Relaxed structures: P-3m1 PtTe2(0001) on Pm-3m ThTe(111)

7 cells of PtTe2(0001) on 4 of ThTe(111), with [1-540] along [10-1]; the film is strained by +1.9% and +1.9% in the plane and −2.6% along its normal. The learned potential PET-MAD placed the film on the substrate, for up to three pairs of terminations. DFT then relaxed up to 6 Å on each side of the interface, with the rest of the substrate held and the rest of the film rigid, and the same atoms of each slab alone.

The interface (21 Pt, 66 Te and 24 Th atoms), relaxed in r2SCAN+rVV10:
111
Lattice="10.895 0 0 -5.4475 9.4354 0 0 0 40.96" pbc="T T F"
Te -0.009 3.151 6.737
Te 5.439 3.151 6.737
Te -2.733 7.869 6.737
Te 2.715 7.869 6.737
Th 2.714 1.574 7.861
Th 8.161 1.574 7.861
Th -0.01 6.291 7.861
Th 5.437 6.291 7.861
Te 5.44 0.002 8.995
Te 10.888 0.002 8.995
Te 2.717 4.72 8.995
Te 8.164 4.72 8.995
Th -0.008 3.145 10.008
Th 5.439 3.145 10.008
Th -2.732 7.863 10.008
Th 2.716 7.863 10.008
Te 2.722 1.574 11.117
Te 8.169 1.574 11.117
Te -0.002 6.292 11.117
Te 5.445 6.292 11.117
Th 0 0 12.233
Th 5.448 0 12.233
Th -2.724 4.718 12.233
Th 2.724 4.718 12.233
Te 0 3.145 13.345
Te 5.447 3.145 13.345
Te -2.724 7.863 13.345
Te 2.724 7.863 13.345
Th -0.003 6.286 14.438
Th 2.714 1.559 14.491
Th 8.173 1.576 14.511
Th 5.454 6.279 14.51
Te 2.709 4.738 15.463
Te 0.014 9.404 15.468
Te -2.688 4.732 15.642
Te 5.422 9.418 15.557
Th 5.403 3.097 16.58
Th 2.729 7.857 16.646
Th 0.056 3.088 16.831
Th -2.759 7.951 16.805
Te 0.02 6.311 17.57
Te 2.837 1.637 17.684
Te 8.046 1.626 17.763
Te 5.429 6.1 17.754
Th -2.398 4.99 19.271
Te -0.036 2.821 19.973
Te -3.351 8.087 19.961
Te -0.183 6.401 20.889
Te 3.984 2.309 21.692
Te 4.389 6.21 21.759
Th 10.7 0.087 21.947
Te 7.721 3.608 21.985
Te 1.917 9.101 21.981
Th 1.759 4.432 22.23
Th -1.611 8.623 22.618
Pt -1.517 5.513 23.043
Pt 1.87 1.607 23.19
Pt 5.447 4.211 23.314
Pt 8.645 1.509 23.428
Pt 2.542 7.007 23.595
Pt -4.201 8.458 24.154
Te -0.224 3.012 24.307
Te 7.192 5.961 24.496
Te 0.152 6.745 24.771
Pt -0.083 9.366 24.844
Te 3.393 4.851 24.944
Te 6.365 2.322 25.036
Te 4.081 8.905 24.959
Te 2.866 0.648 25.453
Te 0.416 1.188 27.77
Te 4.307 2.536 27.77
Te 8.198 3.884 27.77
Te 1.195 5.232 27.77
Te 5.086 6.58 27.77
Te -1.918 7.928 27.77
Te 1.973 9.276 27.77
Pt 5.083 0.291 29.094
Pt 8.974 1.639 29.094
Pt 1.97 2.987 29.094
Pt 5.861 4.335 29.094
Pt -1.143 5.683 29.094
Pt 2.748 7.031 29.094
Pt -4.256 8.379 29.094
Te 2.748 0.741 30.417
Te 6.64 2.089 30.417
Te -0.364 3.437 30.417
Te 3.527 4.785 30.417
Te -3.477 6.133 30.417
Te 0.414 7.481 30.417
Te 4.305 8.828 30.417
Te 0.416 1.183 33.006
Te 4.307 2.531 33.006
Te 8.198 3.879 33.006
Te 1.194 5.227 33.006
Te 5.085 6.574 33.006
Te -1.919 7.922 33.006
Te 1.972 9.27 33.006
Pt 5.082 0.282 34.33
Pt 8.973 1.63 34.33
Pt 1.969 2.978 34.33
Pt 5.86 4.325 34.33
Pt -1.144 5.673 34.33
Pt 2.747 7.021 34.33
Pt -4.257 8.369 34.33
Te 2.747 0.733 35.671
Te 6.638 2.081 35.671
Te -0.366 3.429 35.671
Te 3.525 4.777 35.671
Te -3.479 6.125 35.671
Te 0.412 7.473 35.671
Te 4.303 8.82 35.671

The strained slab of P-3m1 PtTe2(0001) alone (21 Pt and 42 Te atoms), relaxed in r2SCAN+rVV10:
63
Lattice="10.895 0 0 -5.4475 9.4354 0 0 0 26.88" pbc="T T F"
Te -0.091 1.269 6.891
Te 3.8 2.618 6.891
Te 7.691 3.966 6.89
Te 0.688 5.314 6.891
Te 4.578 6.662 6.889
Te -2.426 8.009 6.891
Te 1.466 9.357 6.889
Pt 4.576 0.367 8.236
Pt 8.467 1.715 8.237
Pt 1.463 3.063 8.236
Pt 5.354 4.412 8.237
Pt -1.65 5.759 8.236
Pt 2.241 7.107 8.237
Pt -4.763 8.454 8.237
Te 2.244 0.812 9.545
Te 6.135 2.161 9.545
Te -0.869 3.509 9.545
Te 3.022 4.856 9.545
Te 6.913 6.205 9.546
Te -0.091 7.552 9.545
Te 3.8 8.9 9.546
Te -0.091 1.266 12.124
Te 3.8 2.614 12.124
Te 7.691 3.962 12.124
Te 0.687 5.309 12.124
Te 4.578 6.657 12.124
Te -2.426 8.005 12.124
Te 1.466 9.353 12.124
Pt 4.576 0.368 13.448
Pt 8.467 1.716 13.448
Pt 1.463 3.064 13.448
Pt 5.354 4.412 13.448
Pt -1.65 5.76 13.448
Pt 2.241 7.108 13.448
Pt -4.763 8.456 13.448
Te 2.241 0.818 14.771
Te 6.132 2.166 14.771
Te -0.872 3.514 14.771
Te 3.02 4.862 14.771
Te 6.911 6.21 14.771
Te -0.093 7.558 14.771
Te 3.798 8.906 14.771
Te -0.091 1.26 17.36
Te 3.8 2.608 17.36
Te 7.691 3.956 17.36
Te 0.687 5.304 17.36
Te 4.578 6.652 17.36
Te -2.426 8 17.36
Te 1.465 9.348 17.36
Pt 4.575 0.359 18.684
Pt 8.466 1.707 18.684
Pt 1.462 3.055 18.684
Pt 5.353 4.403 18.684
Pt -1.651 5.751 18.684
Pt 2.24 7.099 18.684
Pt -4.764 8.447 18.684
Te 2.24 0.81 20.025
Te 6.131 2.158 20.025
Te -0.873 3.506 20.025
Te 3.018 4.854 20.025
Te 6.909 6.202 20.025
Te -0.095 7.55 20.025
Te 3.796 8.898 20.025
